Relaxed structures from a DFT study of the etch step (*O)3SiF + SF4(g) → (*O)2SiF2 + *OSF3 (SF4 breaking the Si-O back bond) on amorphous SiO2 with 4.1 OH per nm²

They can include metastable forms, forms that only their symmetry keeps from distorting, and reference structures, such as a clean host or a free molecule. Many lattices were held, and may come from another functional. Learned potentials proposed many of the starting structures, and made any amorphous part.

A slab (5 F, 11 H, 59 O, 1 S and 29 Si atoms), relaxed in r2SCAN+rVV10 with the first 34 atoms held:
105
Lattice="12.0481 0 0 -0.1842 12.0409 0 0 0 25" pbc="T T F"
H 6.495 8.504 6
H 1.397 2.37 6.221
H 5.891 4.253 6.189
H 11.44 11.547 6.235
O 0.269 11.591 6.618
O 0.771 2.226 6.933
O 8.161 3.645 7.092
H 10.633 4.226 7.212
Si 6.606 3.958 7.436
Si 6.571 8.685 7.449
Si 0.771 0.764 7.654
O 7.192 10.182 7.744
H 2.94 4.14 7.884
Si 9.444 3.98 8.027
O 5.941 2.668 8.148
O 7.549 7.546 8.092
O 5.076 8.57 8.086
O 2.237 0.405 8.21
O 6.488 5.182 8.481
O 9.145 0.083 8.704
O 11.695 0.874 8.784
O 9.067 5.368 8.81
O 3.884 10.753 8.875
O 9.703 2.679 8.951
Si 7.654 6.183 8.968
Si 7.948 10.878 9.001
Si 3.326 0.06 9.347
Si 10.2 1.178 9.301
Si 4.285 9.267 9.312
O 8.806 9.659 9.647
O 2.968 8.441 9.835
O 6.863 11.426 10.101
O 5.329 9.28 10.562
O 2.308 11.819 10.685
Si 3.017 4.294 9.329
O 3.01 5.89 9.453
O 4.472 1.165 9.664
Si 5.365 2.517 9.669
O 4.389 3.752 9.99
O 1.819 3.574 10.157
O 7.317 6.425 10.531
Si 2.852 7.017 10.571
O 6.528 2.624 10.815
O 10.336 1.084 10.903
Si 9.201 9.473 11.216
O 1.412 6.773 11.275
O 11.741 3.25 11.547
O 10.68 10.011 11.505
O 4.144 7.021 11.567
Si 1.307 3.305 11.674
O 9.008 7.959 11.709
Si 7.103 11.482 11.705
O 9.048 3.174 11.768
Si 10.457 2.349 11.919
Si 4.969 8.391 11.91
Si 7.615 2.44 12.004
Si 7.664 7.078 11.962
Si 2.012 0.272 12.143
O 7.939 0.86 12.071
O 8.179 10.36 12.107
O 1.971 1.914 12.246
O 0.332 11.796 12.383
O 6.418 7.995 12.492
O 1.703 4.565 12.645
Si 1.175 6.117 12.749
O 5.854 11.301 12.719
Si 11.425 10.58 12.823
O 3.984 9.237 12.866
O 7.946 6.018 13.137
O 2.782 11.601 13.245
O 11.713 6.146 13.333
O 10.712 1.82 13.411
O 0.235 9.323 13.359
O 7.151 2.781 13.53
O 1.969 7.175 13.707
O 10.371 11.235 13.893
Si 3.36 10.254 13.96
Si 1.158 8.44 14.371
Si 5.941 11.25 14.367
Si 10.33 0.704 14.516
H 8.003 10.368 14.487
Si 8.264 6.371 14.71
O 9.704 7.125 14.739
Si 7.395 1.811 14.817
O 6.211 0.728 14.913
O 8.766 0.966 14.867
Si 11.208 6.551 14.859
O 2.272 9.489 14.886
O 7.122 10.258 14.87
O 4.553 10.693 14.946
F 4.398 3.27 15.18
H 7.016 8.205 15.188
S 3.207 2.132 15.265
O 7.11 7.263 15.387
O 0.138 7.745 15.415
F 1.886 1.03 15.527
F 2.181 3.273 15.506
O 8.496 5.002 15.54
O 11.317 5.276 15.838
H 0.063 0.943 15.867
O 11.146 0.906 15.879
H 7.765 4.466 15.867
H 10.477 4.832 16.019
F 7.273 2.716 16.108
F 3.646 1.818 16.719

A slab (5 F, 11 H, 59 O, 1 S and 29 Si atoms), relaxed in r2SCAN+rVV10 with the first 34 atoms held:
105
Lattice="12.0481 0 0 -0.1842 12.0409 0 0 0 25" pbc="T T F"
H 6.495 8.504 6
H 1.397 2.37 6.221
H 5.891 4.253 6.189
H 11.44 11.547 6.235
O 0.269 11.591 6.618
O 0.771 2.226 6.933
O 8.161 3.645 7.092
H 10.633 4.226 7.212
Si 6.606 3.958 7.436
Si 6.571 8.685 7.449
Si 0.771 0.764 7.654
O 7.192 10.182 7.744
H 2.94 4.14 7.884
Si 9.444 3.98 8.027
O 5.941 2.668 8.148
O 7.549 7.546 8.092
O 5.076 8.57 8.086
O 2.237 0.405 8.21
O 6.488 5.182 8.481
O 9.145 0.083 8.704
O 11.695 0.874 8.784
O 9.067 5.368 8.81
O 3.884 10.753 8.875
O 9.703 2.679 8.951
Si 7.654 6.183 8.968
Si 7.948 10.878 9.001
Si 3.326 0.06 9.347
Si 10.2 1.178 9.301
Si 4.285 9.267 9.312
O 8.806 9.659 9.647
O 2.968 8.441 9.835
O 6.863 11.426 10.101
O 5.329 9.28 10.562
O 2.308 11.819 10.685
Si 2.996 4.293 9.338
O 2.991 5.888 9.487
O 4.475 1.163 9.665
Si 5.362 2.521 9.67
O 4.37 3.745 9.99
O 1.791 3.581 10.169
O 7.325 6.4 10.542
Si 2.847 7.028 10.594
O 6.521 2.651 10.817
O 10.344 1.078 10.894
Si 9.205 9.464 11.214
O 1.418 6.793 11.328
O 10.709 9.937 11.49
O 11.728 3.24 11.612
O 4.134 7.048 11.596
Si 1.294 3.301 11.691
O 9.006 7.949 11.698
Si 7.135 11.503 11.703
O 9.058 3.174 11.81
Si 10.447 2.314 11.941
Si 4.981 8.409 11.919
O 7.975 0.885 12.013
Si 7.607 2.453 12.011
Si 7.668 7.072 11.97
Si 1.983 0.272 12.127
O 8.206 10.378 12.102
O 1.96 1.906 12.241
O 0.307 11.775 12.319
O 6.43 8.009 12.476
O 1.706 4.557 12.664
O 5.89 11.379 12.74
Si 1.193 6.111 12.793
Si 11.495 10.498 12.781
O 4.045 9.281 12.903
O 7.936 6.07 13.202
O 0.401 9.286 13.259
O 2.717 11.594 13.254
O 10.706 1.669 13.385
O 11.734 6.153 13.391
O 7.105 2.749 13.529
O 2.02 7.127 13.772
O 10.48 11.068 13.927
Si 3.381 10.296 13.969
Si 1.234 8.438 14.373
Si 5.956 11.384 14.383
Si 10.345 0.534 14.469
O 9.703 7.275 14.709
O 8.734 0.635 14.776
F 3.764 1.523 14.776
Si 8.218 6.578 14.75
O 6.295 0.885 14.925
Si 7.751 1.971 14.866
Si 11.18 6.652 14.867
O 2.343 9.481 14.917
H 7.984 10.712 14.922
O 4.538 10.869 14.937
F 9.067 3.003 14.989
O 7.081 10.371 14.96
H 7.121 8.547 15.105
O 7.124 7.6 15.317
H 8.489 4.459 15.423
O 0.148 7.827 15.403
S 4.813 2.255 15.626
O 11.235 0.73 15.804
O 8.224 5.328 15.769
O 11.196 5.401 15.894
H 11.219 1.604 16.204
F 3.75 3.25 16.244
F 7.219 2.54 16.296
H 10.339 5.21 16.298
F 4.791 1.357 16.867

A slab (5 F, 11 H, 59 O, 1 S and 29 Si atoms), relaxed in r2SCAN+rVV10 with the first 34 atoms held:
105
Lattice="12.0481 0 0 -0.1842 12.0409 0 0 0 25" pbc="T T F"
H 6.495 8.504 6
H 1.397 2.37 6.221
H 5.891 4.253 6.189
H 11.44 11.547 6.235
O 0.269 11.591 6.618
O 0.771 2.226 6.933
O 8.161 3.645 7.092
H 10.633 4.226 7.212
Si 6.606 3.958 7.436
Si 6.571 8.685 7.449
Si 0.771 0.764 7.654
O 7.192 10.182 7.744
H 2.94 4.14 7.884
Si 9.444 3.98 8.027
O 5.941 2.668 8.148
O 7.549 7.546 8.092
O 5.076 8.57 8.086
O 2.237 0.405 8.21
O 6.488 5.182 8.481
O 9.145 0.083 8.704
O 11.695 0.874 8.784
O 9.067 5.368 8.81
O 3.884 10.753 8.875
O 9.703 2.679 8.951
Si 7.654 6.183 8.968
Si 7.948 10.878 9.001
Si 3.326 0.06 9.347
Si 10.2 1.178 9.301
Si 4.285 9.267 9.312
O 8.806 9.659 9.647
O 2.968 8.441 9.835
O 6.863 11.426 10.101
O 5.329 9.28 10.562
O 2.308 11.819 10.685
Si 2.991 4.293 9.337
O 2.985 5.887 9.489
O 4.475 1.164 9.668
Si 5.359 2.523 9.669
O 4.365 3.744 9.993
O 1.786 3.576 10.16
O 7.32 6.401 10.542
Si 2.842 7.029 10.595
O 6.512 2.656 10.827
O 10.328 1.068 10.895
Si 9.209 9.46 11.212
O 1.412 6.801 11.325
O 10.716 9.924 11.489
O 11.714 3.237 11.592
O 4.132 7.045 11.594
Si 1.279 3.302 11.68
O 8.998 7.948 11.697
Si 7.132 11.491 11.702
O 9.055 3.168 11.798
Si 10.443 2.308 11.937
Si 4.97 8.413 11.919
O 7.94 0.883 12.044
Si 7.607 2.457 12.011
Si 7.657 7.077 11.971
Si 1.975 0.27 12.127
O 8.225 10.388 12.099
O 1.938 1.905 12.232
O 0.302 11.768 12.311
O 6.419 8.016 12.476
O 1.685 4.561 12.648
O 5.885 11.316 12.722
Si 1.181 6.116 12.788
Si 11.494 10.492 12.782
O 4.008 9.283 12.881
O 7.922 6.074 13.203
F 4.564 1.843 13.269
O 0.401 9.284 13.263
O 2.71 11.614 13.27
O 10.699 1.672 13.383
O 11.723 6.161 13.384
O 7.132 2.79 13.538
O 2.014 7.122 13.773
O 10.482 11.072 13.925
Si 3.372 10.297 13.967
Si 1.232 8.434 14.378
Si 5.964 11.366 14.366
Si 10.361 0.538 14.477
F 3.694 3.5 14.512
S 4.809 2.392 14.687
O 9.695 7.276 14.708
O 8.757 0.645 14.812
O 6.301 0.891 14.833
Si 8.207 6.587 14.752
Si 7.767 1.979 14.891
Si 11.17 6.652 14.864
O 2.339 9.481 14.918
O 4.55 10.847 14.92
F 9.077 3.015 15.007
O 7.107 10.398 14.974
H 7.992 10.788 14.983
H 7.15 8.573 15.117
O 7.119 7.622 15.305
H 8.469 4.469 15.444
O 0.142 7.824 15.403
F 3.875 1.455 15.473
O 11.284 0.729 15.789
O 8.198 5.342 15.774
O 11.188 5.393 15.879
H 11.278 1.596 16.204
F 7.18 2.532 16.278
H 10.341 5.21 16.306

A slab (5 F, 11 H, 59 O, 1 S and 29 Si atoms), relaxed in r2SCAN+rVV10 with the first 34 atoms held:
105
Lattice="12.0481 0 0 -0.1842 12.0409 0 0 0 25" pbc="T T F"
H 6.495 8.504 6
H 1.397 2.37 6.221
H 5.891 4.253 6.189
H 11.44 11.547 6.235
O 0.269 11.591 6.618
O 0.771 2.226 6.933
O 8.161 3.645 7.092
H 10.633 4.226 7.212
Si 6.606 3.958 7.436
Si 6.571 8.685 7.449
Si 0.771 0.764 7.654
O 7.192 10.182 7.744
H 2.94 4.14 7.884
Si 9.444 3.98 8.027
O 5.941 2.668 8.148
O 7.549 7.546 8.092
O 5.076 8.57 8.086
O 2.237 0.405 8.21
O 6.488 5.182 8.481
O 9.145 0.083 8.704
O 11.695 0.874 8.784
O 9.067 5.368 8.81
O 3.884 10.753 8.875
O 9.703 2.679 8.951
Si 7.654 6.183 8.968
Si 7.948 10.878 9.001
Si 3.326 0.06 9.347
Si 10.2 1.178 9.301
Si 4.285 9.267 9.312
O 8.806 9.659 9.647
O 2.968 8.441 9.835
O 6.863 11.426 10.101
O 5.329 9.28 10.562
O 2.308 11.819 10.685
Si 3.021 4.287 9.325
O 2.962 5.881 9.457
O 4.47 1.173 9.669
Si 5.369 2.524 9.677
O 4.405 3.773 9.985
O 1.842 3.522 10.132
O 7.333 6.415 10.539
Si 2.83 7.017 10.568
O 6.521 2.645 10.845
O 10.329 1.059 10.897
Si 9.169 9.488 11.224
O 1.385 6.802 11.279
O 11.742 3.259 11.472
O 10.653 10.009 11.508
Si 1.308 3.278 11.644
O 4.13 7.002 11.552
O 9.077 3.167 11.737
O 8.996 7.975 11.727
Si 7.077 11.5 11.716
Si 10.483 2.347 11.872
Si 4.949 8.377 11.896
Si 7.636 2.458 12.013
Si 7.658 7.087 11.969
Si 1.992 0.252 12.141
O 7.915 0.876 12.099
O 8.141 10.366 12.108
O 1.919 1.883 12.232
O 0.317 11.753 12.35
O 6.391 7.979 12.482
O 1.687 4.553 12.595
Si 1.138 6.085 12.722
O 5.796 11.35 12.703
O 3.931 9.21 12.83
Si 11.422 10.546 12.816
O 7.977 6.072 13.174
O 10.795 1.8 13.347
F 4.544 1.998 13.257
O 11.669 6.08 13.318
O 0.211 9.275 13.346
O 2.723 11.562 13.268
O 7.292 2.896 13.559
O 1.916 7.108 13.734
Si 3.323 10.205 13.948
O 10.406 11.21 13.921
Si 1.109 8.39 14.372
Si 5.814 11.441 14.351
Si 10.44 0.697 14.463
F 3.54 3.405 14.681
O 5.882 0.959 14.835
S 4.762 2.241 14.804
Si 8.144 6.461 14.756
O 8.875 1.048 14.868
Si 8.18 2.54 14.881
Si 11.302 6.337 14.912
O 2.245 9.424 14.883
O 4.54 10.637 14.908
F 9.405 3.535 14.969
H 7.638 8.736 14.983
O 7.151 10.791 14.981
O 9.731 6.528 15.081
H 7.864 11.438 15.104
O 7.431 7.825 15.223
F 3.667 1.3 15.422
O 0.06 7.697 15.4
O 7.381 5.26 15.534
O 11.425 0.832 15.735
O 11.791 5.082 15.821
H 11.563 1.716 16.089
H 0.649 5.115 16.137
F 7.382 2.654 16.226
H 7.175 5.39 16.462

A slab (5 F, 11 H, 59 O, 1 S and 29 Si atoms), relaxed in r2SCAN+rVV10 with the first 34 atoms held:
105
Lattice="12.0481 0 0 -0.1842 12.0409 0 0 0 25" pbc="T T F"
H 6.495 8.504 6
H 1.397 2.37 6.221
H 5.891 4.253 6.189
H 11.44 11.547 6.235
O 0.269 11.591 6.618
O 0.771 2.226 6.933
O 8.161 3.645 7.092
H 10.633 4.226 7.212
Si 6.606 3.958 7.436
Si 6.571 8.685 7.449
Si 0.771 0.764 7.654
O 7.192 10.182 7.744
H 2.94 4.14 7.884
Si 9.444 3.98 8.027
O 5.941 2.668 8.148
O 7.549 7.546 8.092
O 5.076 8.57 8.086
O 2.237 0.405 8.21
O 6.488 5.182 8.481
O 9.145 0.083 8.704
O 11.695 0.874 8.784
O 9.067 5.368 8.81
O 3.884 10.753 8.875
O 9.703 2.679 8.951
Si 7.654 6.183 8.968
Si 7.948 10.878 9.001
Si 3.326 0.06 9.347
Si 10.2 1.178 9.301
Si 4.285 9.267 9.312
O 8.806 9.659 9.647
O 2.968 8.441 9.835
O 6.863 11.426 10.101
O 5.329 9.28 10.562
O 2.308 11.819 10.685
Si 3.014 4.297 9.329
O 3.015 5.894 9.454
O 4.474 1.163 9.66
Si 5.362 2.516 9.669
O 4.384 3.749 9.99
O 1.806 3.596 10.154
O 7.312 6.424 10.531
Si 2.85 7.019 10.57
O 6.521 2.62 10.821
O 10.34 1.091 10.902
Si 9.201 9.47 11.214
O 1.402 6.787 11.267
O 11.732 3.274 11.546
O 10.685 9.998 11.496
O 4.133 7.026 11.577
Si 1.302 3.311 11.672
O 9 7.957 11.712
Si 7.105 11.48 11.705
O 9.04 3.181 11.755
Si 10.453 2.364 11.909
Si 4.959 8.4 11.912
Si 7.616 2.435 12.004
Si 7.653 7.081 11.962
Si 2.01 0.283 12.143
O 7.946 0.856 12.071
O 8.181 10.357 12.104
O 1.962 1.917 12.208
O 0.329 11.795 12.378
O 6.406 7.996 12.495
O 1.698 4.58 12.64
Si 1.165 6.128 12.737
O 5.857 11.298 12.718
Si 11.425 10.577 12.813
O 3.965 9.254 12.851
O 7.933 6.023 13.141
O 11.703 6.151 13.332
O 2.763 11.62 13.269
O 10.698 1.834 13.4
O 0.233 9.321 13.357
O 7.171 2.767 13.54
O 1.961 7.171 13.71
O 10.35 11.225 13.868
Si 3.359 10.27 13.96
Si 1.162 8.449 14.371
Si 5.951 11.237 14.367
Si 10.36 0.697 14.494
H 8.007 10.341 14.455
Si 8.25 6.389 14.71
O 9.689 7.152 14.734
Si 7.426 1.789 14.822
Si 11.191 6.585 14.844
O 6.253 0.704 14.925
O 8.805 0.961 14.895
O 2.277 9.491 14.886
O 7.132 10.231 14.851
O 4.566 10.673 14.941
F 1.14 2.717 15.095
H 7.003 8.221 15.189
O 7.098 7.277 15.388
O 0.136 7.753 15.415
O 8.509 5.03 15.553
H 12.018 1.496 15.72
O 11.299 0.85 15.785
H 7.801 4.442 15.839
O 11.279 5.307 15.84
F 3.153 3.453 15.854
S 1.763 4.161 15.853
H 10.419 4.887 16.011
F 7.298 2.72 16.099
F 2.413 5.395 16.717
F 1.172 3.595 17.173

A slab (5 F, 11 H, 59 O, 1 S and 29 Si atoms), relaxed in r2SCAN+rVV10 with the first 34 atoms held:
105
Lattice="12.0481 0 0 -0.1842 12.0409 0 0 0 25" pbc="T T F"
H 6.495 8.504 6
H 1.397 2.37 6.221
H 5.891 4.253 6.189
H 11.44 11.547 6.235
O 0.269 11.591 6.618
O 0.771 2.226 6.933
O 8.161 3.645 7.092
H 10.633 4.226 7.212
Si 6.606 3.958 7.436
Si 6.571 8.685 7.449
Si 0.771 0.764 7.654
O 7.192 10.182 7.744
H 2.94 4.14 7.884
Si 9.444 3.98 8.027
O 5.941 2.668 8.148
O 7.549 7.546 8.092
O 5.076 8.57 8.086
O 2.237 0.405 8.21
O 6.488 5.182 8.481
O 9.145 0.083 8.704
O 11.695 0.874 8.784
O 9.067 5.368 8.81
O 3.884 10.753 8.875
O 9.703 2.679 8.951
Si 7.654 6.183 8.968
Si 7.948 10.878 9.001
Si 3.326 0.06 9.347
Si 10.2 1.178 9.301
Si 4.285 9.267 9.312
O 8.806 9.659 9.647
O 2.968 8.441 9.835
O 6.863 11.426 10.101
O 5.329 9.28 10.562
O 2.308 11.819 10.685
Si 3.017 4.293 9.329
O 3.005 5.888 9.455
O 4.472 1.165 9.664
Si 5.365 2.517 9.669
O 4.391 3.754 9.99
O 1.82 3.566 10.153
O 7.316 6.424 10.53
Si 2.851 7.017 10.571
O 6.528 2.623 10.816
O 10.336 1.082 10.903
Si 9.2 9.472 11.216
O 1.409 6.778 11.274
O 11.741 3.248 11.544
O 10.681 10.008 11.505
O 4.143 7.021 11.566
Si 1.307 3.303 11.67
O 9.007 7.958 11.71
Si 7.102 11.481 11.705
O 9.049 3.173 11.766
Si 10.457 2.349 11.918
Si 4.969 8.391 11.91
Si 7.616 2.439 12.004
Si 7.663 7.076 11.962
Si 2.011 0.271 12.144
O 7.939 0.858 12.073
O 8.178 10.359 12.106
O 1.972 1.913 12.247
O 0.33 11.795 12.381
O 6.417 7.994 12.492
O 1.703 4.566 12.636
Si 1.173 6.117 12.747
O 5.852 11.3 12.718
Si 11.424 10.578 12.823
O 3.983 9.236 12.866
O 7.944 6.016 13.136
O 2.779 11.598 13.246
O 11.711 6.143 13.332
O 10.711 1.82 13.41
O 0.234 9.323 13.362
O 7.157 2.779 13.533
O 1.967 7.172 13.708
O 10.368 11.234 13.89
Si 3.359 10.252 13.961
Si 1.157 8.437 14.373
Si 5.941 11.25 14.366
Si 10.335 0.703 14.516
H 8.003 10.367 14.486
Si 8.26 6.37 14.71
O 9.702 7.122 14.738
Si 7.4 1.81 14.82
O 6.215 0.728 14.911
O 8.772 0.966 14.877
Si 11.205 6.548 14.858
O 2.274 9.484 14.888
O 7.122 10.257 14.868
O 4.553 10.693 14.945
F 4.453 3.326 15.058
S 3.245 2.207 15.171
H 7.013 8.205 15.185
F 2.233 3.369 15.353
O 7.108 7.263 15.386
O 0.136 7.741 15.415
F 1.905 1.136 15.451
O 8.49 5.002 15.543
H 0.079 0.971 15.845
O 11.313 5.272 15.835
O 11.164 0.902 15.871
H 7.759 4.468 15.87
H 10.471 4.831 16.018
F 7.274 2.713 16.111
F 3.658 1.946 16.642

A slab (5 F, 11 H, 59 O, 1 S and 29 Si atoms), relaxed in r2SCAN+rVV10 with the first 34 atoms held:
105
Lattice="12.0481 0 0 -0.1842 12.0409 0 0 0 25" pbc="T T F"
H 6.495 8.504 6
H 1.397 2.37 6.221
H 5.891 4.253 6.189
H 11.44 11.547 6.235
O 0.269 11.591 6.618
O 0.771 2.226 6.933
O 8.161 3.645 7.092
H 10.633 4.226 7.212
Si 6.606 3.958 7.436
Si 6.571 8.685 7.449
Si 0.771 0.764 7.654
O 7.192 10.182 7.744
H 2.94 4.14 7.884
Si 9.444 3.98 8.027
O 5.941 2.668 8.148
O 7.549 7.546 8.092
O 5.076 8.57 8.086
O 2.237 0.405 8.21
O 6.488 5.182 8.481
O 9.145 0.083 8.704
O 11.695 0.874 8.784
O 9.067 5.368 8.81
O 3.884 10.753 8.875
O 9.703 2.679 8.951
Si 7.654 6.183 8.968
Si 7.948 10.878 9.001
Si 3.326 0.06 9.347
Si 10.2 1.178 9.301
Si 4.285 9.267 9.312
O 8.806 9.659 9.647
O 2.968 8.441 9.835
O 6.863 11.426 10.101
O 5.329 9.28 10.562
O 2.308 11.819 10.685
Si 3.014 4.287 9.328
O 3.003 5.882 9.467
O 4.47 1.163 9.66
Si 5.363 2.514 9.663
O 4.386 3.747 9.992
O 1.81 3.553 10.133
O 7.302 6.46 10.516
Si 2.848 7.021 10.57
O 6.541 2.61 10.782
O 10.349 1.103 10.905
Si 9.173 9.471 11.223
O 1.395 6.809 11.26
O 11.735 3.286 11.548
O 10.646 10.025 11.513
O 4.128 7.031 11.58
Si 1.306 3.31 11.657
O 8.995 7.962 11.744
Si 7.085 11.5 11.707
O 9.038 3.176 11.775
Si 10.456 2.375 11.916
Si 4.969 8.395 11.921
Si 7.602 2.438 11.994
Si 7.662 7.055 11.967
Si 1.995 0.278 12.134
O 7.961 0.861 12.062
O 8.132 10.343 12.113
O 1.95 1.915 12.233
O 0.31 11.805 12.367
O 6.402 7.943 12.529
O 1.731 4.587 12.591
Si 1.177 6.121 12.718
O 5.827 11.352 12.712
Si 11.392 10.606 12.822
O 3.99 9.258 12.871
O 7.983 5.901 13.027
O 11.716 6.102 13.316
O 2.736 11.614 13.267
O 10.753 1.838 13.405
O 0.194 9.351 13.377
O 7.046 2.79 13.476
O 1.936 7.183 13.702
O 10.325 11.266 13.881
Si 3.355 10.273 13.97
H 7.854 10.206 14.217
Si 1.128 8.453 14.361
Si 5.928 11.322 14.37
Si 10.265 0.74 14.471
Si 8.48 5.713 14.565
O 9.086 4.217 14.73
Si 7.342 1.915 14.824
O 6.192 0.789 14.923
O 8.736 1.079 14.853
Si 11.265 6.457 14.865
O 9.688 6.787 14.862
O 2.263 9.478 14.876
O 7.148 10.38 14.852
O 4.544 10.731 14.944
F 1.463 3.392 15.274
H 9.872 4.186 15.301
O 0.084 7.746 15.39
S 1.819 1.72 15.623
F 3.32 2.117 15.618
O 7.256 5.941 15.592
H 6.772 6.77 15.563
H 0.221 4.611 15.737
O 11.213 0.953 15.783
O 11.476 5.165 15.826
F 2.235 0.209 16.139
F 7.191 2.802 16.105
H 10.971 0.506 16.598
F 1.451 2.064 17.096

A slab (5 F, 11 H, 59 O, 1 S and 29 Si atoms), relaxed in r2SCAN+rVV10 with the first 34 atoms held:
105
Lattice="12.0481 0 0 -0.1842 12.0409 0 0 0 25" pbc="T T F"
H 6.495 8.504 6
H 1.397 2.37 6.221
H 5.891 4.253 6.189
H 11.44 11.547 6.235
O 0.269 11.591 6.618
O 0.771 2.226 6.933
O 8.161 3.645 7.092
H 10.633 4.226 7.212
Si 6.606 3.958 7.436
Si 6.571 8.685 7.449
Si 0.771 0.764 7.654
O 7.192 10.182 7.744
H 2.94 4.14 7.884
Si 9.444 3.98 8.027
O 5.941 2.668 8.148
O 7.549 7.546 8.092
O 5.076 8.57 8.086
O 2.237 0.405 8.21
O 6.488 5.182 8.481
O 9.145 0.083 8.704
O 11.695 0.874 8.784
O 9.067 5.368 8.81
O 3.884 10.753 8.875
O 9.703 2.679 8.951
Si 7.654 6.183 8.968
Si 7.948 10.878 9.001
Si 3.326 0.06 9.347
Si 10.2 1.178 9.301
Si 4.285 9.267 9.312
O 8.806 9.659 9.647
O 2.968 8.441 9.835
O 6.863 11.426 10.101
O 5.329 9.28 10.562
O 2.308 11.819 10.685
Si 3.017 4.294 9.329
O 3.009 5.89 9.453
O 4.472 1.165 9.664
Si 5.365 2.517 9.668
O 4.389 3.752 9.99
O 1.818 3.573 10.155
O 7.318 6.424 10.531
Si 2.852 7.017 10.571
O 6.529 2.624 10.812
O 10.336 1.084 10.903
Si 9.201 9.474 11.216
O 1.412 6.774 11.274
O 11.741 3.25 11.546
O 10.68 10.013 11.505
O 4.144 7.021 11.567
Si 1.307 3.305 11.672
O 9.009 7.959 11.71
Si 7.102 11.482 11.705
O 9.048 3.174 11.768
Si 10.457 2.35 11.918
Si 4.97 8.391 11.91
Si 7.615 2.44 12.003
Si 7.665 7.078 11.962
Si 2.012 0.272 12.143
O 7.939 0.86 12.072
O 8.178 10.36 12.107
O 1.972 1.914 12.244
O 0.332 11.797 12.385
O 6.418 7.995 12.492
O 1.703 4.565 12.643
Si 1.175 6.118 12.749
O 5.853 11.301 12.718
Si 11.424 10.581 12.824
O 3.985 9.236 12.867
O 7.948 6.019 13.137
O 2.784 11.6 13.244
O 11.713 6.146 13.334
O 10.711 1.822 13.411
O 0.231 9.323 13.361
O 7.149 2.781 13.529
O 1.969 7.176 13.706
O 10.368 11.237 13.892
Si 3.361 10.254 13.959
Si 1.157 8.441 14.371
Si 5.94 11.252 14.367
Si 10.329 0.706 14.516
H 8.003 10.372 14.49
Si 8.264 6.372 14.711
O 9.705 7.125 14.742
Si 7.393 1.813 14.817
O 6.209 0.731 14.912
O 8.765 0.97 14.871
Si 11.209 6.551 14.86
O 2.272 9.49 14.885
O 7.122 10.261 14.871
O 4.554 10.693 14.946
S 3.199 2.169 15.236
F 4.381 3.316 15.167
H 7.015 8.206 15.188
F 2.157 3.302 15.442
O 7.111 7.264 15.388
O 0.139 7.745 15.416
F 1.881 1.059 15.479
O 8.495 5.002 15.542
O 11.319 5.276 15.838
O 11.148 0.907 15.877
H 0.065 0.955 15.859
H 7.764 4.467 15.868
H 10.478 4.832 16.02
F 7.268 2.718 16.107
F 3.608 1.874 16.702

A slab (5 F, 11 H, 59 O, 1 S and 29 Si atoms), relaxed in r2SCAN+rVV10 with the first 34 atoms held:
105
Lattice="12.0481 0 0 -0.1842 12.0409 0 0 0 25" pbc="T T F"
H 6.495 8.504 6
H 1.397 2.37 6.221
H 5.891 4.253 6.189
H 11.44 11.547 6.235
O 0.269 11.591 6.618
O 0.771 2.226 6.933
O 8.161 3.645 7.092
H 10.633 4.226 7.212
Si 6.606 3.958 7.436
Si 6.571 8.685 7.449
Si 0.771 0.764 7.654
O 7.192 10.182 7.744
H 2.94 4.14 7.884
Si 9.444 3.98 8.027
O 5.941 2.668 8.148
O 7.549 7.546 8.092
O 5.076 8.57 8.086
O 2.237 0.405 8.21
O 6.488 5.182 8.481
O 9.145 0.083 8.704
O 11.695 0.874 8.784
O 9.067 5.368 8.81
O 3.884 10.753 8.875
O 9.703 2.679 8.951
Si 7.654 6.183 8.968
Si 7.948 10.878 9.001
Si 3.326 0.06 9.347
Si 10.2 1.178 9.301
Si 4.285 9.267 9.312
O 8.806 9.659 9.647
O 2.968 8.441 9.835
O 6.863 11.426 10.101
O 5.329 9.28 10.562
O 2.308 11.819 10.685
Si 2.943 4.266 9.355
O 2.974 5.864 9.496
O 4.489 1.145 9.64
Si 5.34 2.515 9.637
O 4.314 3.699 10.015
O 1.705 3.584 10.187
O 7.352 6.465 10.532
O 6.654 2.721 10.578
Si 2.867 7.022 10.589
O 10.237 1.052 10.908
Si 9.295 9.529 11.192
O 1.455 6.794 11.351
O 10.853 9.863 11.376
O 4.17 7.032 11.569
Si 1.259 3.255 11.728
Si 7.154 11.501 11.716
O 11.692 3.083 11.792
O 8.997 8.058 11.765
Si 7.509 2.51 11.914
Si 4.985 8.411 11.919
O 9.009 3.118 11.963
Si 7.691 7.127 11.962
O 8.459 10.62 12.035
Si 10.369 2.187 12.064
Si 2.052 0.281 12.151
O 7.666 0.957 12.194
O 2.003 1.906 12.252
O 0.359 11.783 12.292
F 4.944 1.884 12.516
O 6.426 7.998 12.512
O 1.687 4.528 12.671
Si 11.661 10.404 12.664
Si 1.222 6.089 12.795
O 6.026 11.009 12.764
O 3.998 9.236 12.892
O 0.649 9.225 13.049
O 8.012 6.023 13.084
O 6.72 3.277 13.191
O 2.782 11.612 13.283
O 11.75 6.158 13.361
O 10.423 1.46 13.494
S 5.185 3.355 13.466
O 2.058 7.047 13.831
O 10.693 10.84 13.895
Si 3.441 10.305 13.981
Si 1.314 8.436 14.308
Si 6.181 10.915 14.401
F 5.475 4.617 14.521
Si 10.771 0.289 14.556
F 5 2.433 14.719
Si 8.343 6.122 14.672
Si 11.309 6.595 14.892
O 9.741 6.916 14.892
H 7.014 8.81 14.882
O 2.376 9.491 14.922
O 7.168 9.77 14.926
O 4.656 10.77 14.93
O 6.996 0.253 14.974
O 0.128 0.721 15.244
O 7.141 7.034 15.318
O 0.117 7.946 15.286
H 7.868 4.009 15.371
O 8.545 4.69 15.361
O 9.589 0.232 15.657
H 0.474 0.172 15.952
O 11.588 5.414 15.959
Si 8.099 0.617 16.076
H 0.442 5.171 16.176
F 7.979 2.177 16.298
H 7.095 7.045 16.279
F 7.592 11.984 17.457
